Relaxed surfaces of Zn3Hg3S2Se4 (P-4m2)

Miller indices refer to the conventional cell with roughly a = 4.1 Å, c = 17.4 Å. A slab's termination, or an adsorbate's site, needn't be the most stable one. Unless it was free, the lattice is the bulk crystal's, which may come from another functional.

A (001) slab (6 Hg, 4 S, 8 Se and 6 Zn atoms), relaxed in r2SCAN+rVV10:
24
Lattice="5.734 0 0 0 5.734 0 0 0 31.9095" pbc="T T F"
Hg 2.867 0 8.498
Se 4.586 1.719 8.703
Se 1.148 4.015 8.703
Hg 0 0 10.435
Hg 2.867 2.867 10.435
Se 1.447 1.42 12.139
Se 4.287 4.314 12.139
Zn 2.867 0 13.522
Zn 0 2.867 13.48
S 4.308 1.441 14.731
S 1.426 4.293 14.731
Zn 0 0 15.955
Zn 2.867 2.867 15.955
S 1.441 1.426 17.179
S 4.293 4.308 17.179
Zn 2.867 0 18.43
Zn 0 2.867 18.388
Se 4.314 1.447 19.771
Se 1.42 4.287 19.771
Hg 0 0 21.475
Hg 2.867 2.867 21.475
Se 1.719 1.148 23.207
Se 4.015 4.586 23.207
Hg 0 2.867 23.412

A (001) slab (3 Hg, 2 S, 4 Se and 3 Zn atoms), relaxed in r2SCAN+rVV10 with the first 6 atoms held:
12
Lattice="4.0545 0 0 0 4.0545 0 0 0 30.2214" pbc="T T F"
Se 0 2.027 12.137
Zn 2.027 2.027 13.502
S 2.027 0 14.731
Zn 0 0 15.955
S 0 2.027 17.178
Zn 2.027 2.027 18.408
Hg 2.027 2.027 6.94
Se 2.027 0 8.722
Hg 0 0 10.439
Se 2.027 0 19.766
Hg 0 0 21.535
Se 0 2.027 23.139
